Relaxed structures from a DFT study of interstitial B at the 1/2⟨111⟩ 71° mixed dislocation in Mo (Im-3m)

They can include metastable forms and reference structures, such as a clean host or a free molecule. Learned potentials proposed many of the starting structures, and made any amorphous part.

The defect in the dipole's cell (BMo609), relaxed in PBEsol with the first 414 atoms held:
610
Lattice="37.2058 0 -0.4518 1.2365 31.0146 0.4354 0 0 8.1315" pbc="T T T"
Mo 36.503 13.11 -0.17
Mo 32.927 1.933 -0.083
Mo 28.993 4.07 -0.117
Mo 36.82 4.25 -0.085
Mo 21.181 4.267 -0.144
Mo 25.13 6.333 -0.12
Mo 32.86 6.316 -0.112
Mo 17.371 6.608 -0.111
Mo 28.992 8.49 -0.117
Mo 36.648 8.634 -0.127
Mo 21.357 8.67 -0.1
Mo 32.789 10.741 -0.128
Mo 25.204 10.775 -0.101
Mo 21.506 13.174 -0.055
Mo 13.905 9.036 0.001
Mo 17.725 11.089 -0.047
Mo 14.124 13.567 0.037
Mo 17.855 15.637 0.018
Mo 10.41 11.468 0.111
Mo 10.399 15.875 0.106
Mo 6.924 9.01 0.228
Mo 6.688 13.537 0.182
Mo 2.95 15.581 0.2
Mo 3.434 6.584 0.337
Mo 3.089 11.046 0.273
Mo 3.693 2.279 0.429
Mo 7.634 4.643 0.438
Mo 38.205 30.953 0.424
Mo 7.77 0.3 0.521
Mo 15.705 0.194 0.643
Mo 11.747 2.535 0.604
Mo 19.779 2.158 0.719
Mo 15.888 4.507 0.737
Mo 11.963 6.821 0.708
Mo 35.222 15.301 0.719
Mo 35.569 2.031 0.842
Mo 31.592 4.093 0.797
Mo 23.794 4.17 0.767
Mo 27.705 6.286 0.785
Mo 35.445 6.386 0.794
Mo 19.969 6.503 0.786
Mo 31.546 8.502 0.784
Mo 23.896 8.584 0.795
Mo 16.336 8.886 0.841
Mo 27.727 10.72 0.792
Mo 35.31 10.815 0.764
Mo 20.198 10.967 0.831
Mo 31.505 12.939 0.774
Mo 23.987 13.062 0.827
Mo 16.582 13.432 0.902
Mo 5.072 28.987 0.946
Mo 9.275 9.206 1.041
Mo 12.848 11.391 0.952
Mo 9.16 13.642 1.036
Mo 12.898 15.846 0.98
Mo 16.654 17.957 0.961
Mo 9.136 18.08 1.014
Mo 5.331 20.204 1.024
Mo 12.914 20.298 0.997
Mo 1.457 22.284 1.022
Mo 16.745 22.435 0.993
Mo 9.094 22.517 1.004
Mo 5.196 24.632 0.994
Mo 12.935 24.733 1.003
Mo 1.182 26.657 0.961
Mo 16.847 26.849 1.021
Mo 9.049 26.926 0.991
Mo 12.955 29.146 1.013
Mo 5.542 11.198 1.137
Mo 5.418 15.718 1.07
Mo 1.664 17.777 1.082
Mo 6.079 6.699 1.244
Mo 1.978 8.735 1.219
Mo 1.771 13.242 1.159
Mo 2.253 4.361 1.279
Mo 2.436 0.066 1.365
Mo 6.379 2.417 1.367
Mo 10.411 0.344 1.469
Mo 10.405 4.759 1.465
Mo 18.37 0.067 1.57
Mo 14.434 2.425 1.569
Mo 37.691 15.438 1.589
Mo 26.396 4.1 1.68
Mo 34.199 4.157 1.712
Mo 18.549 4.379 1.656
Mo 30.28 6.28 1.691
Mo 22.553 6.41 1.687
Mo 14.726 6.717 1.691
Mo 26.442 8.519 1.693
Mo 34.1 8.553 1.686
Mo 18.83 8.77 1.719
Mo 30.258 10.707 1.687
Mo 22.694 10.862 1.719
Mo 34.012 13.005 1.66
Mo 15.277 11.234 1.798
Mo 19.039 13.299 1.776
Mo 11.562 9.219 1.891
Mo 11.65 13.653 1.893
Mo 7.902 15.827 1.942
Mo 15.384 15.757 1.855
Mo 11.649 18.09 1.903
Mo 15.437 20.244 1.889
Mo 7.852 20.278 1.916
Mo 3.993 22.384 1.915
Mo 11.648 22.529 1.905
Mo 7.78 24.703 1.9
Mo 15.511 24.686 1.909
Mo 3.821 26.769 1.873
Mo 11.648 26.949 1.905
Mo 7.714 29.086 1.871
Mo 15.577 29.082 1.937
Mo 7.973 11.368 1.982
Mo 4.231 13.387 2.03
Mo 4.138 17.908 1.959
Mo 0.83 6.478 2.149
Mo 4.482 8.855 2.097
Mo 0.609 10.919 2.105
Mo 1.02 2.149 2.216
Mo 4.919 4.491 2.198
Mo 8.834 6.815 2.218
Mo 5.109 0.192 2.293
Mo 9.07 2.532 2.331
Mo 13.05 0.301 2.416
Mo 17.114 2.289 2.507
Mo 13.177 4.653 2.495
Mo 36.503 13.11 2.54
Mo 32.927 1.933 2.628
Mo 28.993 4.07 2.593
Mo 36.82 4.25 2.625
Mo 21.181 4.267 2.567
Mo 25.13 6.333 2.59
Mo 32.86 6.316 2.599
Mo 17.371 6.608 2.6
Mo 28.992 8.49 2.594
Mo 36.648 8.634 2.584
Mo 21.357 8.67 2.61
Mo 32.789 10.741 2.583
Mo 25.204 10.775 2.61
Mo 13.905 9.036 2.712
Mo 17.725 11.089 2.663
Mo 21.506 13.174 2.656
Mo 14.124 13.567 2.748
Mo 17.855 15.637 2.729
Mo 2.414 28.87 2.735
Mo 10.41 11.467 2.822
Mo 10.399 15.875 2.816
Mo 6.629 18.014 2.839
Mo 14.158 18.044 2.789
Mo 2.826 20.1 2.846
Mo 10.383 20.311 2.812
Mo 6.541 22.465 2.813
Mo 14.199 22.5 2.805
Mo 2.604 24.541 2.802
Mo 10.36 24.739 2.807
Mo 6.441 26.862 2.786
Mo 14.244 26.919 2.819
Mo 10.339 29.147 2.796
Mo 6.924 9.01 2.939
Mo 6.688 13.537 2.893
Mo 2.95 15.581 2.911
Mo 18.212 28.98 2.86
Mo 3.434 6.584 3.047
Mo 3.089 11.046 2.983
Mo 3.693 2.279 3.139
Mo 7.634 4.643 3.148
Mo 38.205 30.953 3.135
Mo 7.77 0.3 3.232
Mo 11.747 2.535 3.315
Mo 15.705 0.194 3.353
Mo 19.779 2.158 3.43
Mo 15.888 4.507 3.448
Mo 11.963 6.821 3.419
Mo 35.222 15.301 3.429
Mo 31.592 4.093 3.508
Mo 23.794 4.17 3.477
Mo 27.705 6.286 3.495
Mo 35.445 6.386 3.505
Mo 19.969 6.503 3.497
Mo 31.546 8.502 3.495
Mo 23.896 8.584 3.505
Mo 27.727 10.72 3.502
Mo 35.31 10.815 3.475
Mo 20.198 10.967 3.542
Mo 31.505 12.939 3.485
Mo 23.987 13.062 3.537
Mo 35.569 2.031 3.553
Mo 16.336 8.886 3.552
Mo 16.582 13.432 3.612
Mo 12.848 11.391 3.662
Mo 9.16 13.642 3.746
Mo 12.898 15.846 3.691
Mo 16.654 17.957 3.672
Mo 9.136 18.08 3.725
Mo 5.331 20.204 3.735
Mo 12.914 20.298 3.707
Mo 1.457 22.284 3.732
Mo 16.745 22.435 3.704
Mo 9.094 22.517 3.714
Mo 5.196 24.632 3.704
Mo 12.935 24.733 3.714
Mo 1.182 26.657 3.671
Mo 16.847 26.849 3.732
Mo 9.049 26.926 3.701
Mo 5.072 28.987 3.657
Mo 12.955 29.146 3.724
Mo 9.274 9.205 3.752
Mo 5.542 11.198 3.848
Mo 5.418 15.718 3.78
Mo 1.664 17.777 3.792
Mo 1.978 8.735 3.929
Mo 1.771 13.242 3.869
Mo 2.253 4.361 3.99
Mo 6.079 6.699 3.954
Mo 2.436 0.066 4.075
Mo 6.379 2.417 4.078
Mo 10.411 0.344 4.179
Mo 10.405 4.759 4.176
Mo 18.37 0.067 4.28
Mo 14.434 2.425 4.279
Mo 37.691 15.438 4.299
Mo 26.396 4.1 4.39
Mo 34.199 4.157 4.423
Mo 18.549 4.379 4.367
Mo 30.28 6.28 4.402
Mo 22.553 6.41 4.398
Mo 14.726 6.717 4.402
Mo 26.442 8.519 4.404
Mo 34.1 8.553 4.396
Mo 18.83 8.77 4.429
Mo 30.258 10.707 4.397
Mo 22.694 10.862 4.429
Mo 34.012 13.005 4.37
Mo 15.277 11.234 4.509
Mo 19.039 13.299 4.487
Mo 11.562 9.219 4.602
Mo 11.65 13.653 4.603
Mo 15.384 15.757 4.565
Mo 11.649 18.09 4.613
Mo 15.437 20.244 4.6
Mo 7.852 20.278 4.627
Mo 3.993 22.384 4.626
Mo 11.648 22.529 4.616
Mo 7.78 24.703 4.61
Mo 15.511 24.686 4.619
Mo 3.821 26.769 4.584
Mo 11.648 26.949 4.616
Mo 7.714 29.086 4.581
Mo 15.577 29.082 4.647
Mo 7.973 11.368 4.693
Mo 4.231 13.387 4.741
Mo 7.902 15.827 4.653
Mo 4.138 17.908 4.669
Mo 4.482 8.855 4.808
Mo 0.609 10.919 4.816
Mo 1.02 2.149 4.926
Mo 4.919 4.491 4.909
Mo 0.83 6.478 4.86
Mo 8.834 6.815 4.928
Mo 5.109 0.192 5.004
Mo 9.07 2.532 5.041
Mo 13.05 0.301 5.126
Mo 17.114 2.289 5.218
Mo 13.177 4.653 5.205
Mo 32.927 1.933 5.338
Mo 28.993 4.07 5.304
Mo 36.82 4.25 5.336
Mo 21.181 4.267 5.277
Mo 25.13 6.333 5.301
Mo 32.86 6.316 5.309
Mo 17.371 6.608 5.31
Mo 28.992 8.49 5.304
Mo 36.648 8.634 5.294
Mo 21.357 8.67 5.321
Mo 32.788 10.741 5.293
Mo 25.204 10.775 5.32
Mo 36.503 13.11 5.251
Mo 13.905 9.036 5.422
Mo 17.725 11.089 5.374
Mo 21.506 13.174 5.366
Mo 17.855 15.637 5.439
Mo 2.414 28.87 5.445
Mo 10.41 11.467 5.532
Mo 14.124 13.567 5.459
Mo 10.399 15.875 5.527
Mo 14.158 18.044 5.5
Mo 10.383 20.311 5.522
Mo 6.541 22.465 5.524
Mo 14.199 22.5 5.516
Mo 2.604 24.541 5.512
Mo 10.36 24.739 5.518
Mo 6.441 26.862 5.497
Mo 14.244 26.919 5.529
Mo 10.339 29.147 5.507
Mo 6.924 9.01 5.649
Mo 6.688 13.537 5.603
Mo 2.95 15.581 5.621
Mo 6.629 18.014 5.55
Mo 2.826 20.1 5.556
Mo 18.212 28.98 5.57
Mo 3.089 11.046 5.694
Mo 3.693 2.279 5.85
Mo 3.434 6.584 5.758
Mo 38.205 30.953 5.845
Mo 7.77 0.3 5.942
Mo 7.634 4.642 5.859
Mo 11.747 2.535 6.025
Mo 15.705 0.194 6.064
Mo 19.779 2.158 6.14
Mo 11.963 6.821 6.129
Mo 35.222 15.301 6.14
Mo 31.592 4.093 6.218
Mo 23.794 4.17 6.188
Mo 15.888 4.507 6.158
Mo 27.705 6.286 6.206
Mo 35.445 6.386 6.215
Mo 19.969 6.503 6.207
Mo 31.546 8.502 6.205
Mo 23.896 8.584 6.216
Mo 27.727 10.72 6.213
Mo 35.31 10.815 6.185
Mo 31.505 12.939 6.195
Mo 23.987 13.062 6.248
Mo 35.569 2.031 6.263
Mo 16.336 8.886 6.262
Mo 20.198 10.967 6.252
Mo 16.582 13.432 6.323
Mo 12.848 11.39 6.373
Mo 12.898 15.846 6.401
Mo 16.654 17.957 6.382
Mo 9.136 18.08 6.435
Mo 5.331 20.204 6.445
Mo 12.914 20.298 6.418
Mo 1.457 22.284 6.443
Mo 16.745 22.435 6.415
Mo 9.094 22.517 6.425
Mo 5.196 24.632 6.415
Mo 12.935 24.733 6.424
Mo 1.182 26.657 6.382
Mo 16.847 26.849 6.442
Mo 9.049 26.926 6.412
Mo 5.072 28.987 6.367
Mo 12.955 29.146 6.434
Mo 9.274 9.206 6.463
Mo 9.16 13.642 6.457
Mo 5.418 15.718 6.491
Mo 1.664 17.777 6.503
Mo 1.978 8.735 6.64
Mo 5.542 11.198 6.558
Mo 1.771 13.242 6.58
Mo 2.253 4.361 6.7
Mo 6.079 6.699 6.665
Mo 2.436 0.066 6.786
Mo 6.379 2.417 6.789
Mo 10.411 0.344 6.89
Mo 10.405 4.758 6.887
Mo 18.37 0.067 6.991
Mo 14.434 2.425 6.99
Mo 37.691 15.438 7.009
Mo 26.396 4.1 7.101
Mo 34.199 4.157 7.134
Mo 18.549 4.379 7.078
Mo 30.28 6.28 7.113
Mo 22.553 6.41 7.109
Mo 14.726 6.717 7.113
Mo 26.442 8.519 7.115
Mo 34.1 8.553 7.107
Mo 18.83 8.77 7.14
Mo 30.258 10.707 7.108
Mo 22.694 10.862 7.14
Mo 34.012 13.005 7.081
Mo 15.277 11.234 7.22
Mo 19.039 13.299 7.198
Mo 11.562 9.219 7.313
Mo 11.65 13.653 7.314
Mo 15.384 15.757 7.276
Mo 11.649 18.09 7.324
Mo 15.437 20.244 7.311
Mo 7.852 20.278 7.338
Mo 3.993 22.384 7.337
Mo 11.648 22.529 7.327
Mo 7.78 24.703 7.321
Mo 15.511 24.686 7.33
Mo 3.821 26.769 7.295
Mo 11.648 26.949 7.327
Mo 7.714 29.086 7.292
Mo 7.973 11.368 7.404
Mo 7.902 15.827 7.364
Mo 4.138 17.908 7.38
Mo 15.577 29.082 7.358
Mo 4.482 8.855 7.519
Mo 0.609 10.919 7.527
Mo 4.231 13.387 7.452
Mo 1.02 2.149 7.637
Mo 4.919 4.491 7.62
Mo 0.83 6.478 7.571
Mo 8.834 6.815 7.639
Mo 5.109 0.192 7.715
Mo 13.05 0.301 7.837
Mo 9.07 2.532 7.752
Mo 17.114 2.289 7.929
Mo 13.177 4.653 7.916
Mo 14.158 18.044 8.211
Mo 10.383 20.311 8.233
Mo 6.541 22.465 8.235
Mo 14.199 22.5 8.227
Mo 2.604 24.541 8.223
Mo 10.36 24.739 8.229
Mo 6.441 26.862 8.208
Mo 14.244 26.919 8.24
Mo 2.414 28.87 8.156
Mo 10.339 29.147 8.218
Mo 6.629 18.014 8.261
Mo 2.826 20.1 8.267
Mo 18.212 28.98 8.281
Mo 32.739 15.197 -0.156
Mo 25.066 1.93 -0.143
Mo 28.993 12.927 -0.115
Mo 25.254 15.252 -0.073
Mo 21.592 17.708 0.005
Mo 21.776 22.241 0.062
Mo 25.753 24.267 0.06
Mo 22.084 26.643 0.133
Mo 26.226 28.56 0.237
Mo 22.278 30.949 0.222
Mo 30.336 26.3 0.343
Mo 30.231 30.668 0.336
Mo 34.289 28.627 0.435
B 27.731 23.518 0.467
Mo 34.627 24.325 0.542
Mo 35.089 19.827 0.646
Mo 31.478 17.384 0.747
Mo 31.334 21.831 0.725
Mo 27.684 1.867 0.781
Mo 27.743 15.165 0.802
Mo 27.766 19.597 0.818
Mo 20.317 15.504 0.892
Mo 24.048 17.568 0.876
Mo 24.244 22.101 0.93
Mo 20.426 20.043 0.953
Mo 20.657 24.517 1.002
Mo 24.747 26.507 1.065
Mo 20.863 28.863 1.071
Mo 28.912 28.456 1.223
Mo 24.947 30.81 1.156
Mo 32.876 30.73 1.277
Mo 29.593 24.081 1.44
Mo 37.227 24.433 1.449
Mo 33.079 26.417 1.37
Mo 36.961 28.75 1.364
Mo 37.548 19.972 1.513
Mo 33.709 22.019 1.537
Mo 22.432 2.035 1.642
Mo 33.948 17.49 1.604
Mo 30.299 1.874 1.707
Mo 26.483 12.971 1.708
Mo 30.243 15.146 1.679
Mo 26.508 17.431 1.74
Mo 30.215 19.56 1.665
Mo 22.781 15.373 1.765
Mo 19.129 17.839 1.84
Mo 22.889 19.911 1.828
Mo 26.652 21.938 1.756
Mo 19.272 22.347 1.888
Mo 23.236 24.405 1.9
Mo 19.458 26.756 1.932
Mo 27.497 26.291 2.038
Mo 23.535 28.724 1.999
Mo 27.596 30.696 2.096
Mo 31.598 28.502 2.192
Mo 35.54 30.837 2.211
Mo 35.754 26.543 2.309
Mo 36.16 22.162 2.397
Mo 32.068 24.203 2.353
Mo 36.406 17.635 2.468
Mo 32.648 19.683 2.505
Mo 25.067 1.929 2.566
Mo 28.993 12.927 2.595
Mo 32.739 15.197 2.554
Mo 25.255 15.253 2.638
Mo 28.989 17.362 2.597
Mo 28.99 21.765 2.611
Mo 21.592 17.71 2.716
Mo 25.332 19.756 2.688
Mo 17.94 20.154 2.779
Mo 21.785 22.243 2.775
Mo 25.905 24.29 2.817
Mo 18.083 24.611 2.812
Mo 22.089 26.641 2.843
Mo 26.227 28.562 2.944
Mo 22.277 30.95 2.931
Mo 30.233 30.67 3.047
Mo 30.317 26.296 3.125
Mo 34.284 28.623 3.147
Mo 34.627 24.327 3.267
Mo 35.087 19.831 3.354
Mo 31.303 21.89 3.423
Mo 27.683 1.869 3.492
Mo 27.743 15.165 3.514
Mo 31.477 17.389 3.455
Mo 27.768 19.604 3.537
Mo 20.317 15.504 3.602
Mo 24.048 17.568 3.587
Mo 24.267 22.117 3.646
Mo 20.427 20.044 3.663
Mo 20.658 24.517 3.712
Mo 24.758 26.493 3.766
Mo 20.863 28.863 3.781
Mo 28.67 24.214 3.927
Mo 28.91 28.463 3.922
Mo 24.946 30.813 3.866
Mo 32.877 30.729 3.988
Mo 33.066 26.414 4.1
Mo 36.959 28.75 4.074
Mo 37.548 19.973 4.224
Mo 33.696 22.026 4.248
Mo 37.218 24.434 4.161
Mo 33.946 17.495 4.311
Mo 30.299 1.875 4.417
Mo 22.435 2.032 4.353
Mo 26.484 12.971 4.418
Mo 30.243 15.145 4.388
Mo 26.509 17.436 4.448
Mo 30.216 19.572 4.368
Mo 22.782 15.374 4.476
Mo 22.893 19.915 4.535
Mo 26.685 21.951 4.471
Mo 19.13 17.84 4.55
Mo 19.27 22.347 4.596
Mo 23.255 24.408 4.601
Mo 19.456 26.756 4.641
Mo 23.537 28.725 4.705
Mo 27.473 26.357 4.768
Mo 27.597 30.701 4.808
Mo 31.596 28.501 4.909
Mo 35.541 30.837 4.921
Mo 35.751 26.546 5.022
Mo 36.155 22.161 5.107
Mo 31.905 24.213 5.059
Mo 36.405 17.635 5.178
Mo 32.651 19.682 5.209
Mo 25.068 1.929 5.278
Mo 28.992 12.927 5.305
Mo 32.739 15.198 5.264
Mo 25.255 15.251 5.349
Mo 28.991 17.361 5.305
Mo 29.023 21.796 5.316
Mo 21.592 17.709 5.427
Mo 25.336 19.759 5.397
Mo 17.941 20.154 5.489
Mo 21.783 22.242 5.481
Mo 25.888 24.282 5.507
Mo 18.083 24.611 5.522
Mo 22.089 26.643 5.549
Mo 22.276 30.949 5.643
Mo 26.224 28.563 5.665
Mo 30.283 26.253 5.785
Mo 30.232 30.671 5.756
Mo 34.286 28.626 5.858
Mo 34.606 24.326 5.966
Mo 35.091 19.827 6.063
Mo 27.685 1.868 6.203
Mo 27.742 15.165 6.223
Mo 31.477 17.382 6.162
Mo 27.775 19.598 6.234
Mo 31.332 21.842 6.156
Mo 20.317 15.504 6.312
Mo 24.048 17.57 6.296
Mo 24.252 22.111 6.344
Mo 20.427 20.043 6.372
Mo 20.657 24.517 6.418
Mo 24.743 26.509 6.474
Mo 20.864 28.861 6.491
Mo 28.683 24.184 6.619
Mo 28.905 28.465 6.637
Mo 24.947 30.809 6.576
Mo 32.878 30.731 6.698
Mo 33.065 26.411 6.795
Mo 36.962 28.751 6.785
Mo 37.548 19.972 6.934
Mo 37.225 24.432 6.87
Mo 33.945 17.494 7.021
Mo 33.704 22.021 6.963
Mo 30.299 1.874 7.129
Mo 22.433 2.034 7.064
Mo 26.483 12.971 7.129
Mo 30.243 15.145 7.099
Mo 30.224 19.548 7.083
Mo 22.781 15.373 7.187
Mo 26.509 17.435 7.159
Mo 22.89 19.914 7.246
Mo 26.667 21.938 7.168
Mo 19.129 17.84 7.262
Mo 19.272 22.347 7.307
Mo 23.22 24.408 7.31
Mo 19.457 26.755 7.353
Mo 23.533 28.726 7.419
Mo 27.501 26.312 7.502
Mo 27.597 30.699 7.521
Mo 31.595 28.503 7.608
Mo 35.541 30.837 7.632
Mo 31.951 24.204 7.737
Mo 35.749 26.542 7.727
Mo 36.161 22.162 7.815
Mo 36.406 17.635 7.888
Mo 32.659 19.66 7.926
Mo 28.991 17.359 8.017
Mo 29.012 21.742 8.016
Mo 25.333 19.753 8.105
Mo 17.941 20.154 8.2
Mo 18.082 24.611 8.233

The defect in the perfect supercell (BMo216), relaxed in PBEsol with the first 24 atoms held:
217
Lattice="20.444 0 -0.9035 11.4997 19.9182 0 0 0 8.1315" pbc="T T T"
Mo 11.5 11.066 0
Mo 15.333 13.279 0
Mo 19.166 15.492 0
Mo 10.222 8.853 0.904
Mo 25.555 13.279 0.904
Mo 21.722 15.492 0.904
Mo 8.944 11.066 1.807
Mo 20.444 17.705 1.807
Mo 11.5 11.066 2.711
Mo 15.333 13.279 2.711
Mo 19.166 15.492 2.711
Mo 10.222 8.853 3.614
Mo 25.555 13.279 3.614
Mo 21.722 15.492 3.614
Mo 8.944 11.066 4.518
Mo 20.444 17.705 4.518
Mo 11.5 11.066 5.421
Mo 15.333 13.279 5.421
Mo 19.166 15.492 5.421
Mo 10.222 8.853 6.325
Mo 25.555 13.279 6.325
Mo 21.722 15.492 6.325
Mo 8.944 11.066 7.228
Mo 20.444 17.705 7.228
Mo 18.998 1.917 -0.244
Mo 7.666 -0.001 0
Mo 3.82 2.217 0.011
Mo 11.495 2.214 -0.004
Mo 7.67 4.426 0.004
Mo 15.323 4.427 -0.007
Mo 11.502 6.639 0
Mo 3.851 6.653 0.014
Mo 19.177 6.663 0.032
Mo 7.672 8.855 0.005
Mo 15.332 8.853 0.005
Mo 23.015 8.879 0.011
Mo 19.165 11.074 0.008
Mo 23 13.285 0.004
Mo 11.503 15.481 -0.008
Mo 26.826 15.48 -0.007
Mo 15.336 17.702 -0.007
Mo 22.993 17.704 -0.004
Mo 26.811 19.896 -0.022
Mo 10.218 0.001 0.902
Mo 6.389 2.213 0.907
Mo 14.043 2.211 0.897
Mo 21.699 2.225 0.903
B 19.805 3.319 0.904
Mo 2.568 4.447 0.933
Mo 10.224 4.427 0.904
Mo 17.911 4.415 0.903
Mo 6.396 6.642 0.911
Mo 14.057 6.64 0.905
Mo 21.768 6.719 0.91
Mo 17.884 8.866 0.911
Mo 6.394 11.068 0.907
Mo 14.054 11.065 0.904
Mo 21.724 11.081 0.912
Mo 10.223 13.273 0.899
Mo 17.887 13.282 0.905
Mo 14.058 15.488 0.9
Mo 10.214 17.675 0.882
Mo 17.889 17.706 0.903
Mo 25.543 17.696 0.894
Mo 29.342 19.839 0.897
Mo 14.062 19.908 0.898
Mo 5.109 0 1.806
Mo 8.943 2.213 1.807
Mo 16.599 2.193 1.777
Mo 5.123 4.429 1.813
Mo 12.778 4.427 1.803
Mo 8.949 6.639 1.809
Mo 16.604 6.651 1.813
Mo 5.123 8.863 1.817
Mo 12.777 8.852 1.808
Mo 20.452 8.884 1.828
Mo 16.608 11.07 1.811
Mo 24.284 11.078 1.815
Mo 12.779 13.276 1.806
Mo 20.442 13.285 1.812
Mo 8.942 15.477 1.798
Mo 16.612 15.493 1.806
Mo 24.272 15.49 1.804
Mo 12.782 17.693 1.8
Mo 28.095 17.679 1.796
Mo 24.27 19.916 1.799
Mo 20.611 4.724 2.049
Mo 7.665 0 2.711
Mo 3.843 2.213 2.717
Mo 11.496 2.214 2.707
Mo 19.17 2.22 2.669
Mo 7.672 4.426 2.715
Mo 15.346 4.423 2.699
Mo 11.5 6.641 2.711
Mo 3.855 6.662 2.732
Mo 7.673 8.854 2.715
Mo 15.33 8.856 2.717
Mo 23.017 8.883 2.73
Mo 19.163 11.078 2.719
Mo 7.666 13.273 2.707
Mo 23 13.284 2.714
Mo 11.501 15.484 2.702
Mo 26.825 15.481 2.7
Mo 15.334 17.706 2.706
Mo 22.994 17.703 2.706
Mo 11.489 19.895 2.679
Mo 26.815 19.906 2.697
Mo 19.144 6.714 2.755
Mo 2.547 0.01 3.604
Mo 10.218 0 3.612
Mo 6.392 2.213 3.619
Mo 14.052 2.213 3.599
Mo 10.223 4.426 3.614
Mo 17.895 4.448 3.62
Mo 6.4 6.643 3.622
Mo 14.055 6.641 3.613
Mo 17.881 8.869 3.63
Mo 6.393 11.068 3.618
Mo 14.054 11.064 3.615
Mo 21.725 11.082 3.627
Mo 10.223 13.273 3.609
Mo 17.887 13.283 3.617
Mo 14.058 15.49 3.611
Mo 10.22 17.683 3.601
Mo 17.889 17.705 3.613
Mo 25.543 17.697 3.603
Mo 29.374 19.892 3.586
Mo 2.629 4.445 3.657
Mo 21.767 6.72 3.687
Mo 5.112 0 4.516
Mo 1.29 2.232 4.522
Mo 8.942 2.213 4.518
Mo 16.605 2.201 4.481
Mo 5.128 4.428 4.534
Mo 12.78 4.429 4.51
Mo 8.949 6.64 4.52
Mo 16.608 6.641 4.53
Mo 5.123 8.864 4.529
Mo 12.777 8.853 4.519
Mo 20.449 8.88 4.542
Mo 16.61 11.068 4.524
Mo 24.284 11.077 4.526
Mo 12.779 13.277 4.516
Mo 20.443 13.285 4.522
Mo 8.941 15.478 4.507
Mo 16.61 15.493 4.516
Mo 24.273 15.489 4.514
Mo 12.777 17.701 4.501
Mo 28.093 17.676 4.491
Mo 24.265 19.915 4.507
Mo 20.454 4.441 4.593
Mo 19.157 2.199 5.344
Mo 7.665 0 5.421
Mo 3.836 2.211 5.432
Mo 11.497 2.213 5.415
Mo 7.67 4.427 5.427
Mo 15.33 4.429 5.409
Mo 11.501 6.64 5.421
Mo 3.855 6.656 5.445
Mo 15.332 8.849 5.428
Mo 7.672 8.854 5.425
Mo 23.017 8.883 5.447
Mo 19.164 11.079 5.431
Mo 7.666 13.274 5.417
Mo 23 13.284 5.425
Mo 11.502 15.479 5.411
Mo 26.826 15.481 5.413
Mo 15.335 17.709 5.414
Mo 22.994 17.703 5.417
Mo 11.492 19.907 5.385
Mo 26.811 19.902 5.397
Mo 19.175 6.651 5.457
Mo 2.559 -0.001 6.311
Mo 10.217 0 6.322
Mo 6.387 2.211 6.332
Mo 14.038 2.212 6.308
Mo 10.224 4.427 6.324
Mo 17.876 4.409 6.319
Mo 6.401 6.643 6.335
Mo 14.054 6.64 6.326
Mo 17.889 8.857 6.34
Mo 6.393 11.069 6.329
Mo 14.056 11.065 6.326
Mo 21.725 11.08 6.335
Mo 10.223 13.273 6.32
Mo 17.887 13.281 6.326
Mo 14.056 15.49 6.319
Mo 10.217 17.678 6.3
Mo 17.889 17.705 6.323
Mo 25.543 17.694 6.313
Mo 29.343 19.838 6.251
Mo 2.562 4.439 6.361
Mo 21.736 6.666 6.352
Mo 5.111 -0.001 7.229
Mo 1.271 2.192 7.222
Mo 8.943 2.214 7.228
Mo 16.536 2.195 7.185
Mo 5.114 4.427 7.242
Mo 12.774 4.427 7.223
Mo 8.948 6.64 7.23
Mo 16.62 6.63 7.238
Mo 5.123 8.861 7.239
Mo 12.777 8.853 7.23
Mo 20.446 8.876 7.241
Mo 16.608 11.068 7.231
Mo 24.285 11.077 7.239
Mo 12.78 13.275 7.226
Mo 20.443 13.285 7.233
Mo 8.941 15.477 7.216
Mo 16.612 15.494 7.228
Mo 24.273 15.49 7.225
Mo 12.785 17.69 7.212
Mo 28.093 17.675 7.208
Mo 24.266 19.915 7.22
Mo 20.44 4.42 7.269
Mo 7.666 13.274 8.128
Mo 11.522 19.845 8.087
